Relaxed surfaces of Ba4Si19Be4 (I-43m)

Miller indices refer to the conventional cell with roughly a = 10.2 Å. A slab's termination, or an adsorbate's site, needn't be the most stable one. Unless it was free, the lattice is the bulk crystal's, which may come from another functional.

A (110) slab (8 Ba, 8 Be and 38 Si atoms), relaxed in r2SCAN with the first 22 atoms held:
54
Lattice="8.7969 0 0 -2.9323 8.2938 0 0 0 28.9203" pbc="T T F"
Si 4.986 3.772 11.944
Si 1.895 5.959 11.944
Ba 1.88 2.659 12.506
Si 4.986 1.616 13.189
Si -0.138 5.24 13.189
Be 3.72 5.261 13.153
Si 7.331 1.037 13.287
Si -1.466 7.257 13.287
Si 4.986 7.052 13.838
Si 1.895 0.523 15.083
Be 3.72 1.919 15.083
Si -0.138 1.961 15.083
Be 0.569 4.147 15.083
Si 2.932 4.147 15.083
Ba 6.088 4.147 15.083
Ba 1.88 7.122 15.083
Si 4.986 7.052 16.327
Si 7.331 1.037 16.878
Si -1.466 7.257 16.878
Si 4.986 1.616 16.976
Si -0.138 5.24 16.976
Be 3.72 5.261 17.012
Si 0.001 0.002 7.744
Ba 3.183 0.123 7.876
Ba -0.945 3.042 7.876
Si 4.773 4.754 7.96
Si 2.891 6.085 7.96
Be 6.465 6.209 8.048
Be 3.699 8.165 8.048
Si 2.055 2.907 9.286
Si 4.376 3.139 9.669
Si 1.5 5.172 9.669
Be 0.786 1.111 9.779
Si 5.729 1.12 9.762
Si -0.854 5.774 9.762
Ba 4.831 6.832 10.666
Si 7.751 1.83 11
Si -0.858 7.918 11
Si 7.321 4.159 11.474
Si 1.48 8.289 11.474
Ba 1.832 2.591 17.529
Si 5.027 3.805 18.155
Si 1.912 6.008 18.155
Si 4.387 0.03 18.744
Si -1.434 4.146 18.744
Si 7.676 1.783 19.204
Si -0.877 7.832 19.204
Ba 4.678 6.616 19.955
Be 0.876 1.239 20.138
Si 4.257 2.693 20.06
Si 1.12 4.912 20.06
Si 5.746 0.952 20.543
Si -1.017 5.735 20.543
Si 2.099 2.968 20.878

A (100) slab (12 Ba, 12 Be and 57 Si atoms), relaxed in r2SCAN:
81
Lattice="10.1577 0 0 0 10.1577 0 0 0 31.0366" pbc="T T F"
Si 5.079 0 7.938
Ba 8.155 1.978 8.615
Ba 2.003 8.18 8.615
Si 5.941 4.209 8.808
Si 4.216 5.949 8.808
Be 1.36 1.542 9.261
Be 8.798 8.615 9.261
Si 3.574 0.931 9.573
Si 0.71 3.888 9.553
Si 9.448 6.269 9.553
Si 6.583 9.227 9.573
Si 0 0 10.269
Si 5.118 2.565 10.408
Si 7.572 5.045 10.435
Si 2.586 5.113 10.435
Si 5.04 7.593 10.408
Si 6.601 0.841 11.317
Si 3.557 9.316 11.317
Si 9.259 3.567 11.363
Si 0.899 6.591 11.363
Be 8.795 1.345 11.776
Be 1.363 8.813 11.776
Si 4.219 4.198 11.955
Si 5.939 5.96 11.955
Ba 1.85 1.885 12.333
Ba 8.308 8.273 12.333
Si 5.079 0 12.986
Si 0 5.079 13.017
Ba 6.906 3.241 13.659
Ba 3.252 6.917 13.659
Si 9.285 0.868 13.986
Si 0.873 9.289 13.986
Be 3.715 3.718 14.175
Be 6.443 6.44 14.175
Si 4.203 1.524 14.649
Si 5.955 8.634 14.649
Si 1.523 4.2 14.661
Si 8.635 5.958 14.661
Si 2.539 0 15.518
Si 7.619 0 15.518
Si 0 2.531 15.518
Si 5.079 5.079 15.518
Si 0 7.627 15.518
Si 5.955 1.524 16.387
Si 8.635 4.2 16.376
Si 1.523 5.958 16.376
Si 4.203 8.634 16.387
Be 6.443 3.718 16.861
Be 3.715 6.44 16.861
Si 0.873 0.868 17.05
Si 9.285 9.289 17.05
Ba 3.252 3.241 17.377
Ba 6.906 6.917 17.377
Si 0 5.079 18.02
Si 5.079 0 18.05
Ba 8.308 1.885 18.704
Ba 1.85 8.273 18.704
Si 5.939 4.198 19.082
Si 4.219 5.96 19.082
Be 1.363 1.345 19.261
Be 8.795 8.813 19.261
Si 3.557 0.841 19.719
Si 0.899 3.567 19.674
Si 9.259 6.591 19.674
Si 6.601 9.316 19.719
Si 5.04 2.565 20.629
Si 2.586 5.045 20.601
Si 7.572 5.113 20.601
Si 5.118 7.593 20.629
Si 0 0 20.768
Si 6.583 0.931 21.464
Si 9.448 3.888 21.484
Si 0.71 6.269 21.484
Si 3.574 9.227 21.464
Be 8.798 1.542 21.775
Be 1.36 8.615 21.775
Si 4.216 4.209 22.228
Si 5.941 5.949 22.228
Ba 2.003 1.978 22.421
Ba 8.155 8.18 22.421
Si 5.079 0 23.099

A (110) slab (16 Ba, 16 Be and 76 Si atoms), relaxed in r2SCAN with the first 42 atoms held:
108
Lattice="8.7969 0 0 -2.9323 16.5875 0 0 0 30.1652" pbc="T T F"
Si 4.986 5.389 12.593
Si -0.878 13.682 12.593
Si 0 0 13.838
Ba 3.156 0 13.838
Be 6.434 0 13.838
Be 0.788 2.228 13.838
Si 5.726 2.186 13.838
Si 7.759 3.624 13.838
Ba 1.88 5.319 13.838
Be 0.569 8.294 13.838
Si 2.932 8.294 13.838
Ba 6.088 8.294 13.838
Si -0.138 10.48 13.838
Be 3.72 10.522 13.838
Si 1.895 11.918 13.838
Ba 4.813 13.612 13.838
Si 4.986 5.389 15.083
Si -0.878 13.682 15.083
Si 4.398 3.11 15.633
Si 7.331 5.184 15.633
Si -1.466 11.404 15.633
Si 1.466 13.477 15.633
Si 2.054 2.531 15.731
Si -0.138 7.201 15.731
Si 4.986 10.824 15.731
Si 2.794 15.494 15.731
Be 3.72 7.18 15.767
Be -2.145 15.474 15.767
Ba 7.745 1.488 16.414
Ba 1.88 9.781 16.414
Si 2.054 0.374 16.976
Si 1.895 6.482 16.976
Si 4.986 8.668 16.976
Si 4.827 14.776 16.976
Si 4.398 0 17.429
Si 1.466 4.147 17.429
Si -1.466 8.294 17.429
Si 4.398 12.441 17.429
Si 4.827 2.335 17.882
Si 7.919 4.521 17.882
Si -1.038 10.629 17.882
Si 2.054 12.815 17.882
Si 8.06 1.145 7.948
Si 2.948 3.169 8.386
Ba -1.382 14.815 8.445
Si 1.918 15.075 8.373
Si 7.362 6.666 8.516
Si 5.849 9.413 8.543
Si 6.024 11.759 8.52
Si 0.786 5.997 8.556
Ba 4.182 6.082 8.64
Be 6.779 2.823 8.729
Si 4.079 15.868 8.843
Si 1.346 1.568 8.926
Be 0.475 11.696 9.113
Si 4.815 2.349 9.736
Si 7.908 4.501 9.698
Si 2.084 13.022 9.708
Si -1.113 10.519 9.869
Si 4.429 0.019 10.211
Si 1.52 4.053 10.185
Si 4.444 12.488 10.222
Si 7.238 8.152 10.354
Si 2.11 0.387 10.806
Si 1.736 6.449 10.758
Si 4.979 8.791 10.751
Si 4.83 14.772 10.773
Ba 1.891 9.758 11.24
Ba 7.728 1.548 11.371
Be 3.693 7.173 11.828
Be -2.121 15.455 11.889
Si 2.104 2.533 11.992
Si 4.431 3.128 12.013
Si 7.304 5.159 12.005
Si -0.158 7.148 12.029
Si 4.957 10.881 11.96
Si 1.455 13.493 12.032
Si 2.776 15.51 11.962
Si -1.5 11.42 12.087
Ba 4.849 5.606 18.218
Ba -1.075 13.943 18.274
Si 2.835 3.06 19.13
Si -0.876 6.649 19.137
Be 0.771 11.342 19.132
Si 1.506 1.023 19.179
Be 6.674 3.008 19.16
Si 1.482 7.272 19.243
Si 4.371 9.331 19.24
Si 5.726 11.361 19.16
Si 2.019 14.969 19.153
Si 4.39 15.519 19.177
Si 7.978 1.167 19.716
Si 2.046 9.539 19.652
Be 3.783 4.3 20.869
Be 6.424 6.189 20.871
Si 2.894 6.359 20.931
Si 4.753 7.691 20.936
Be -2.187 12.679 20.914
Be 0.487 14.56 20.915
Ba -0.959 9.415 21
Ba 3.122 12.317 21.036
Si 5.674 14.752 21.005
Si -1.126 16.159 21.008
Ba 0.295 3.885 21.138
Ba 5.086 1.052 21.189
Si 5.933 4.086 21.177
Si -0.03 12.451 21.162
Si 8.542 0.373 22.047

A (211) slab (12 Ba, 12 Be and 57 Si atoms), relaxed in r2SCAN with the first 27 atoms held:
81
Lattice="8.7969 0 0 0 14.3652 0 0 0 27.5419" pbc="T T F"
Ba 1.88 2.577 12.047
Ba 1.88 11.789 12.047
Si 2.054 5.938 12.293
Si 2.054 8.427 12.293
Ba 7.745 7.183 12.363
Si 4.398 5.387 12.498
Si 4.398 8.978 12.498
Si 4.986 3.138 13.16
Si 4.986 11.227 13.16
Be 0.569 0 13.534
Si 2.932 0 13.534
Ba 6.088 0 13.534
Si 7.331 3.591 13.534
Si 7.331 10.774 13.534
Si 4.827 7.183 14.058
Be 3.72 1.929 14.648
Si 8.659 1.893 14.628
Si 1.466 5.387 14.571
Si 1.466 8.978 14.571
Be 3.72 12.436 14.648
Si 8.659 12.472 14.628
Si 7.919 5.289 15.151
Si 7.919 9.076 15.151
Si 1.895 3.138 15.346
Si 1.895 11.227 15.346
Si 2.794 7.183 15.495
Be 6.652 7.183 15.453
Ba 7.767 4.378 7.989
Ba 7.767 9.988 7.989
Si 7.833 1.217 8.087
Si 7.833 13.148 8.087
Ba 4.765 0 8.286
Si 1.27 1.809 8.622
Si 1.27 12.556 8.622
Si 2.167 3.861 9.013
Si 2.167 10.505 9.013
Si 4.493 3.485 9.301
Ba 3.064 7.183 9.282
Si 8.683 7.183 9.311
Si 4.493 10.88 9.301
Be 6.503 7.183 9.597
Si 1.938 0 9.964
Si 7.334 1.758 10.413
Be 0.759 5.27 10.409
Be 0.759 9.095 10.409
Si 7.334 12.607 10.413
Si 5.657 5.242 10.455
Si 5.657 9.124 10.455
Si 5.006 1.905 11.039
Si 5.006 12.46 11.039
Si 7.722 4.022 11.176
Si 7.722 10.343 11.176
Be 3.757 0 11.321
Si 8.665 0 11.38
Ba 4.84 4.595 16.023
Ba 4.84 9.77 16.023
Ba 1.87 0 16.366
Si 5.025 1.245 16.498
Si 5.025 13.12 16.498
Si 7.368 1.794 16.675
Si 7.368 12.572 16.675
Si 7.914 4.022 17.344
Si 7.914 10.343 17.344
Si 1.422 3.513 17.703
Be 3.495 7.183 17.749
Si 1.422 10.853 17.703
Ba 0.244 7.183 17.754
Si 5.82 7.183 17.794
Si 7.76 0 18.263
Si 2.886 5.162 18.615
Be 6.479 5.227 18.618
Be 6.479 9.138 18.618
Si 2.886 9.204 18.615
Si 4.248 1.92 18.759
Si 4.248 12.445 18.759
Si 5.507 0 18.944
Si 1.968 1.725 19.171
Si 1.968 12.64 19.171
Si 4.742 4.112 19.343
Si 4.742 10.253 19.343
Be 0.756 0 19.504

A (321) slab (16 Ba, 16 Be and 76 Si atoms), relaxed in r2SCAN with the first 43 atoms held:
108
Lattice="8.7969 0 0 -2.9323 21.9432 0 0 0 26.414" pbc="T T F"
Si 4.398 1.176 11.22
Si 4.398 17.633 11.22
Si 4.827 15.278 11.556
Si -0.878 10.768 11.801
Si 2.054 17.427 11.77
Si 0 4.702 11.898
Ba 3.156 4.702 11.898
Be 6.434 4.702 11.898
Si 1.466 10.188 11.898
Si 4.398 21.16 11.898
Si 2.054 7.855 12.124
Ba 4.813 11.977 12.105
Si -0.878 13.212 12.271
Be 0.788 19.23 12.425
Si 5.726 19.222 12.466
Si 2.054 21.146 12.486
Be 0.788 2.597 12.628
Si 5.726 2.636 12.614
Si 4.398 8.229 12.577
Si 1.466 13.715 12.577
Ba -1.052 16.56 12.665
Si 7.759 1.278 13.084
Si 5.726 6.355 13.33
Be 0.788 6.386 13.357
Ba -1.052 21.62 13.639
Si 2.054 15.798 13.652
Si 1.895 11.656 13.769
Si 7.331 9.796 13.934
Si 4.398 15.282 13.934
Si 7.759 7.441 14.271
Si 2.054 2.931 14.516
Si 4.986 9.591 14.485
Si 4.398 2.351 14.613
Si -1.466 13.323 14.613
Be -2.363 18.808 14.613
Si 0 18.808 14.613
Ba 3.156 18.808 14.613
Si 4.986 0.018 14.838
Ba 7.745 4.14 14.82
Si 2.054 5.376 14.986
Be 3.72 11.393 15.14
Si -0.138 11.385 15.181
Si 4.986 13.309 15.201
Si -0.931 8.666 8.276
Ba 4.905 15.422 8.298
Si 2.385 1.061 8.374
Si 4.403 3.668 8.359
Si 7.879 6.195 8.474
Be 6.393 0.087 8.585
Si 4.713 1.335 8.834
Si 1.246 8.856 8.907
Si 4.885 18.554 9.022
Si 2.178 3.397 9.052
Si 5.776 12.416 9.086
Ba 0.151 12.531 9.099
Ba 1.592 19.284 9.125
Be 3.602 12.481 9.321
Si -1.6 18.005 9.321
Si 5.795 5.337 9.458
Si -0.778 15.854 9.487
Be 0.784 5.132 9.641
Si 4.352 7.085 9.598
Si 4.969 20.917 9.577
Be 6.661 10.348 9.729
Ba 7.762 2.638 9.822
Si 2.074 6.897 9.78
Si 2.761 10.459 9.842
Si 1.545 16.102 9.822
Si -1.559 21.532 9.942
Si 4.8 9.216 10.329
Si 2.764 14.21 10.587
Be 6.643 14.169 10.551
Si 2.077 1.665 10.931
Si -1.038 19.505 11.09
Ba 7.655 7.619 11.268
Ba 1.942 8.669 15.143
Si 4.399 5.864 15.314
Si 5.695 16.746 15.251
Si 7.312 0.436 15.356
Be 0.752 16.71 15.353
Si -1.065 15.307 15.847
Be 0.781 20.482 16.095
Si 5.705 20.481 16.131
Si 4.993 7.933 16.396
Si 4.733 3.819 16.57
Si 7.314 7.339 16.65
Si 1.469 1.925 16.688
Ba 1.932 13.881 16.694
Si -1.093 21.539 16.91
Si 7.944 1.894 17.173
Be 0.76 10.759 17.234
Si 5.608 14.792 17.176
Si 4.361 16.853 17.244
Si 2.041 17.124 17.208
Si 1.47 5.38 17.355
Si 2.943 10.946 17.449
Ba 6.156 11.118 17.467
Si 2.248 19.382 17.611
Be 6.675 3.597 17.682
Ba -1.075 18.179 17.683
Si 7.959 5.341 17.809
Si -0.027 8.746 17.894
Be 3.553 8.875 17.894
Si 4.547 19.267 17.933
Si 2.769 3.485 18.01
Ba 4.683 0.848 18.108
Si -1.119 14.525 18.111
Si 1.832 7.526 18.301

A (111) slab (16 Ba, 16 Be and 76 Si atoms), relaxed in r2SCAN with the first 44 atoms held:
108
Lattice="14.3652 0 0 7.1826 12.4406 0 0 0 26.8507" pbc="T T F"
Ba 14.365 2.975 11.247
Ba 9.759 10.953 11.247
Ba 18.971 10.953 11.247
Si 3.138 1.812 11.261
Si 11.227 1.812 11.261
Si 7.183 8.817 11.261
Si 12.472 5.763 11.42
Si 16.259 5.763 11.42
Si 11.227 7.919 11.42
Si 17.504 7.919 11.42
Si 13.12 11.199 11.42
Si 15.61 11.199 11.42
Si 7.183 1.961 12.16
Si 5.289 5.24 12.16
Si 9.076 5.24 12.16
Si 0 0 12.298
Ba 14.365 8.294 12.522
Be 7.183 4.147 12.868
Be 1.929 1.114 13.086
Be 12.436 1.114 13.086
Be 7.183 10.213 13.086
Si 12.57 5.184 13.765
Si 16.161 5.184 13.765
Si 10.774 8.294 13.765
Si 17.957 8.294 13.765
Si 12.57 11.404 13.765
Si 16.161 11.404 13.765
Si 7.183 0.523 14.193
Ba 4.606 2.659 14.179
Ba 9.759 2.659 14.179
Si 4.044 5.959 14.193
Si 10.321 5.959 14.193
Ba 7.183 7.122 14.179
Si 13.12 2.905 14.353
Si 15.61 2.905 14.353
Si 9.076 9.91 14.353
Si 19.654 9.91 14.353
Si 10.321 12.066 14.353
Si 18.41 12.066 14.353
Si 14.365 6.107 15.092
Si 12.472 9.387 15.092
Si 16.259 9.387 15.092
Si 7.183 4.147 15.231
Ba 0 0 15.454
Ba 11.756 6.788 8.206
Ba 16.974 6.788 8.206
Ba 14.365 11.306 8.206
Si 14.365 4.515 8.268
Si 11.093 10.183 8.268
Si 17.638 10.183 8.268
Si 3.653 0.028 8.367
Si 10.712 0.028 8.367
Si 1.851 3.15 8.367
Si 12.514 3.15 8.367
Si 5.381 9.263 8.367
Si 8.985 9.263 8.367
Si 5.319 1.644 8.454
Si 9.046 1.644 8.454
Si 4.083 3.784 8.454
Si 10.282 3.784 8.454
Si 5.947 7.012 8.454
Si 8.418 7.012 8.454
Si 1.746 1.008 9.214
Si 12.619 1.008 9.214
Si 7.183 10.425 9.214
Ba 7.183 4.147 9.394
Si 14.365 8.294 9.368
Be 0 0 10.012
Be 14.365 6.099 10.102
Be 12.464 9.391 10.102
Be 16.266 9.391 10.102
Si 5.379 1.036 10.814
Si 8.986 1.036 10.814
Si 3.587 4.141 10.814
Si 10.779 4.141 10.814
Si 5.39 7.264 10.814
Si 8.976 7.264 10.814
Be 14.365 8.294 15.857
Be 7.183 1.964 16.027
Be 5.292 5.238 16.027
Be 9.073 5.238 16.027
Si 3.536 0.043 16.734
Si 10.83 0.043 16.734
Si 1.805 3.04 16.734
Si 12.56 3.04 16.734
Si 5.452 9.357 16.734
Si 8.913 9.357 16.734
Si 14.365 4.582 17.068
Ba 11.567 6.678 17.059
Ba 17.163 6.678 17.059
Si 11.15 10.15 17.068
Si 17.58 10.15 17.068
Ba 14.365 11.525 17.059
Si 5.191 1.66 17.221
Si 9.174 1.66 17.221
Si 4.033 3.665 17.221
Si 10.332 3.665 17.221
Si 6.025 7.115 17.221
Si 8.34 7.115 17.221
Si 1.799 1.039 18.013
Si 12.566 1.039 18.013
Si 7.183 10.364 18.013
Ba 7.183 4.147 18.416
Be 14.365 6.188 18.51
Be 12.541 9.347 18.51
Be 16.189 9.347 18.51
Be 0 0 18.658
Si 14.365 8.294 18.659

A (411) slab (20 Ba, 20 Be and 95 Si atoms), relaxed in r2SCAN with the first 46 atoms held:
135
Lattice="14.3652 0 0 -7.1826 15.2366 0 0 0 27.481" pbc="T T F"
Ba 4.606 3.993 11.614
Ba 9.759 3.993 11.614
Ba 7.183 8.814 11.796
Si -1.245 3.893 11.898
Si 1.245 3.893 11.898
Si 0 10.17 11.956
Si -3.591 7.618 12.134
Si 3.591 7.618 12.134
Be -5.253 11.396 12.224
Be 5.253 11.396 12.224
Si -4.044 13.342 12.398
Si 4.044 13.342 12.398
Si 1.796 1.693 12.733
Si 12.57 1.693 12.733
Be 7.183 5.66 12.688
Si 0 12.517 12.786
Si 7.183 3.386 13.332
Si 4.044 1.307 13.53
Si 10.321 1.307 13.53
Si 5.289 6.638 13.548
Si 9.076 6.638 13.548
Ba 7.183 13.673 13.514
Si -1.893 7.492 13.85
Si 1.893 7.492 13.85
Be 0 8.793 13.796
Si -1.796 5.079 13.93
Si 1.796 5.079 13.93
Ba -2.577 10.765 14.008
Ba 2.577 10.765 14.008
Ba 7.183 0.349 14.19
Si 5.938 10.665 14.292
Si 8.427 10.665 14.292
Si 0 1.705 14.351
Si -3.591 14.39 14.529
Si 3.591 14.39 14.529
Be 5.253 2.931 14.618
Be 9.112 2.931 14.618
Si 4.044 4.878 14.793
Si 10.321 4.878 14.793
Si 5.387 8.465 15.127
Si 8.978 8.465 15.127
Be 0 12.432 15.083
Si 0 4.053 15.18
Si 0 10.158 15.726
Si -3.138 8.079 15.925
Si 3.138 8.079 15.925
Be -0.367 7.467 7.987
Si 5.257 4.333 8.274
Si 9.181 4.263 8.288
Si 0.097 5.447 8.584
Si 7.194 12.608 8.616
Ba 7.202 0.064 8.787
Si 1.603 8.158 8.794
Si -2.265 8.472 8.755
Si 3.36 3.13 8.871
Si 11.106 3.144 8.89
Si 9.534 8.938 8.903
Be 7.306 10.394 8.928
Si 5.427 9.056 9.026
Si 5.228 6.665 9.144
Ba -4.17 12.524 9.098
Ba 4.178 12.488 9.08
Ba 0.057 2.095 9.238
Si 9.104 6.538 9.157
Si 7.202 3.519 9.39
Si -1.193 12.34 9.469
Si 1.184 12.287 9.452
Si 3.716 0.879 9.647
Si 10.697 0.872 9.63
Be 1.898 4.621 9.771
Be -1.831 4.683 9.797
Si 2.987 6.589 9.987
Si -3.045 6.581 10.05
Si 7.161 5.753 10.332
Si 1.741 10.072 10.284
Be 7.202 14.107 10.29
Si -1.811 10.183 10.368
Si 7.192 11.836 10.862
Si 4.069 9.706 11.013
Si -4.067 9.745 11.146
Si -5.225 15.158 11.076
Si 5.249 15.154 11.069
Be 7.192 2.027 11.344
Si 9.104 0.719 11.443
Ba -0.078 6.928 11.389
Si 5.287 0.721 11.456
Si -1.772 13.533 11.525
Si 1.782 13.513 11.507
Ba 7.187 5.179 15.761
Si -1.862 13.422 15.952
Si 1.837 13.423 15.96
Be -0.013 0.275 16.221
Ba 11.778 2.183 16.24
Ba 2.577 2.164 16.262
Si -5.382 11.831 16.325
Si 5.398 11.797 16.341
Si -5.304 14.224 16.268
Si 5.272 14.205 16.277
Si 5.904 2.198 16.699
Si 8.447 2.151 16.714
Ba -0.018 6.999 16.692
Si 7.207 8.535 16.763
Si 10.712 5.922 16.949
Si 3.683 5.936 16.959
Be 1.907 9.743 16.986
Be -1.946 9.816 16.954
Si -3.112 11.766 17.228
Si 3.114 11.799 17.231
Si 5.231 0.093 17.491
Si 9.029 0.013 17.57
Be 0.01 3.926 17.583
Si 7.2 10.817 17.632
Si -0.038 9.884 18.128
Si -0.02 1.688 18.291
Si -2.036 4.738 18.281
Si 2.04 4.773 18.265
Be 7.227 6.985 18.374
Si -4.073 14.741 18.402
Si 4.004 14.76 18.358
Si 5.511 5.715 18.514
Si 8.913 5.696 18.508
Si 9.012 3.338 18.734
Si 5.347 3.37 18.745
Ba 4.629 9.104 18.798
Ba 9.868 9.329 18.82
Si 7.151 1.717 18.944
Ba 7.148 13.73 19.044
Si 1.912 10.777 19.116
Be 12.39 1.232 19.21
Be 1.949 1.277 19.227
Ba -0.285 13.311 19.282
Si 3.117 3.135 19.399
Si 11.237 3.091 19.405
Si -3.694 12.603 19.378
Si 3.528 12.594 19.458

A (611) slab (28 Ba, 28 Be and 133 Si atoms), relaxed in r2SCAN with the first 65 atoms held:
189
Lattice="14.3652 0 0 0 22.1383 0 0 0 27.1516" pbc="T T F"
Si 5.289 15.79 11.403
Si 9.076 15.79 11.403
Si 0 5.523 11.451
Si 1.245 18.992 11.5
Si 13.12 18.992 11.5
Si 5.387 13.399 11.744
Si 8.978 13.399 11.744
Si 3.138 9.607 11.755
Si 11.227 9.607 11.755
Ba 7.183 6.751 12.049
Be 7.183 20.834 12.095
Ba 0 8.726 12.515
Si 7.183 10.091 12.527
Si 3.138 13.293 12.624
Si 11.227 13.293 12.624
Si 1.796 16.895 12.568
Si 12.57 16.895 12.568
Be 1.929 11.339 12.66
Be 12.436 11.339 12.66
Si 5.289 21.899 12.843
Si 9.076 21.899 12.843
Be 0 1.931 12.857
Ba 2.577 3.913 12.855
Ba 11.789 3.913 12.855
Si 3.591 7.574 12.98
Si 10.774 7.574 12.98
Si 7.183 18.643 12.98
Si 1.893 0.643 13.051
Si 12.472 0.643 13.051
Si 5.938 3.844 13.148
Si 8.427 3.844 13.148
Si 7.183 12.514 13.098
Si 4.044 16.598 13.403
Si 10.321 16.598 13.403
Si 1.796 20.391 13.392
Si 12.57 20.391 13.392
Be 0 5.686 13.743
Ba 0 13.742 13.697
Si 5.387 1.748 14.216
Si 8.978 1.748 14.216
Ba 7.183 15.717 14.162
Si 0 17.082 14.175
Be 5.253 18.33 14.308
Be 9.112 18.33 14.308
Si 4.044 20.284 14.271
Si 10.321 20.284 14.271
Si 1.893 6.752 14.491
Si 12.472 6.752 14.491
Be 7.183 8.922 14.505
Ba 4.606 10.905 14.503
Ba 9.759 10.905 14.503
Si 0 3.496 14.628
Si 3.591 14.565 14.628
Si 10.774 14.565 14.628
Si 5.289 7.634 14.699
Si 9.076 7.634 14.699
Si 0 19.506 14.746
Si 1.245 10.835 14.795
Si 13.12 10.835 14.795
Si 5.387 5.243 15.04
Si 8.978 5.243 15.04
Si 3.138 1.451 15.05
Si 11.227 1.451 15.05
Ba 7.183 20.733 15.345
Be 7.183 12.678 15.391
Ba 4.368 4.847 7.703
Ba 9.95 4.778 7.7
Si 1.189 5.149 8
Si 13.128 5.138 8.025
Si 11.42 1.439 8.121
Si 8.969 1.571 8.135
Si 5.216 1.669 8.12
Be 7.131 2.901 8.106
Si 2.803 1.39 8.183
Ba 0.787 15.8 8.306
Si 5.251 21.525 8.343
Si 8.869 21.427 8.415
Si 10.922 7.733 8.505
Si 3.415 7.773 8.494
Ba 7.136 14.87 8.825
Si 3.999 17.794 8.799
Si 0.063 12.366 8.877
Be 7.174 6.837 9.035
Si 14.264 18.891 9.148
Si 6.331 18.149 9.189
Si 1.716 3.19 9.305
Si 12.566 3.173 9.326
Be 2.148 19.226 9.304
Si 3.101 21.349 9.272
Be 12.307 19.784 9.386
Si 11.048 21.546 9.365
Si 7.159 4.638 9.493
Be 14.362 10.187 9.479
Ba 3.012 12.023 9.544
Ba 11.458 12.161 9.532
Si 12.197 17.677 9.457
Si 6.951 20.512 9.536
Si 5.415 8.027 9.591
Si 8.929 8.035 9.598
Si 3.768 15.571 9.621
Si 10.891 15.68 9.649
Si 1.832 8.87 9.811
Si 12.509 8.878 9.798
Si 6.024 12.004 9.81
Si 8.407 12.017 9.799
Si 1.712 6.439 9.986
Si 12.645 6.447 9.999
Ba 14.363 0.021 10.07
Si 3.921 2.557 10.144
Si 10.365 2.589 10.169
Be 0.042 13.84 10.548
Si 10.325 6.36 10.846
Si 14.344 3.12 10.923
Be 5.247 4.376 10.872
Be 9.083 4.384 10.869
Si 4.021 6.358 10.85
Ba 9.556 19.035 10.946
Ba 7.144 1.623 10.961
Si 5.408 9.965 10.951
Si 8.973 9.978 10.95
Si 12.51 14.924 11.221
Si 1.977 14.959 11.175
Be 7.105 17.069 11.176
Si 3.528 0.5 11.32
Si 0.02 11.691 11.257
Si 10.768 0.589 11.402
Ba 4.496 19.213 11.516
Ba 0.011 0.431 15.686
Si 7.219 1.976 15.858
Be 1.953 3.213 15.946
Si 3.139 5.204 15.903
Si 1.749 8.743 15.876
Si 12.587 8.732 15.895
Be 12.478 3.156 15.98
Si 11.208 5.125 16.026
Ba 11.784 17.839 15.996
Ba 2.56 17.852 16.001
Si 5.273 13.736 16.068
Si 9.086 13.724 16.062
Be 14.358 15.889 16.151
Si 1.871 14.59 16.309
Si 12.486 14.581 16.31
Si 3.56 21.595 16.305
Si 10.758 21.552 16.323
Si 7.248 4.327 16.424
Si 7.177 10.546 16.47
Si 10.349 8.422 16.746
Si 3.97 8.469 16.729
Si 1.721 12.204 16.703
Si 12.64 12.198 16.704
Si 8.394 17.809 16.683
Si 5.925 17.855 16.712
Be 14.329 19.605 17.145
Ba 14.326 5.699 17.239
Be 9.099 5.234 17.288
Si 0.002 8.904 17.549
Be 5.121 10.394 17.474
Be 9.216 10.364 17.485
Si 9.035 15.635 17.476
Si 5.302 15.664 17.48
Be 7.18 0.559 17.58
Ba 7.072 7.571 17.553
Si 3.922 12.443 17.65
Si 10.436 12.435 17.65
Ba 4.537 3.034 17.905
Si 3.812 6.375 17.871
Si 12.421 20.706 17.934
Si 1.839 20.774 17.858
Si 8.992 21.573 17.921
Si 5.294 21.72 17.889
Si 13.473 2.406 17.996
Si 14.343 17.378 18.025
Si 10.746 6.396 18.059
Ba 10.236 2.356 18.158
Si 1.357 2.796 18.238
Si -0.001 11.256 18.184
Si 9.353 19.304 18.23
Si 4.96 19.439 18.213
Si 11.161 15.037 18.317
Si 3.174 15.097 18.32
Ba 7.174 13.007 18.581
Si 7.181 16.519 18.723
Si 0.89 0.632 18.852
Ba 0.011 14.272 19.022
Be 12.374 16.944 19.006
Be 1.952 17.031 19.007
Si 11.371 18.909 19.139
Si 2.931 19.028 19.12
Si 12.976 0.496 19.303
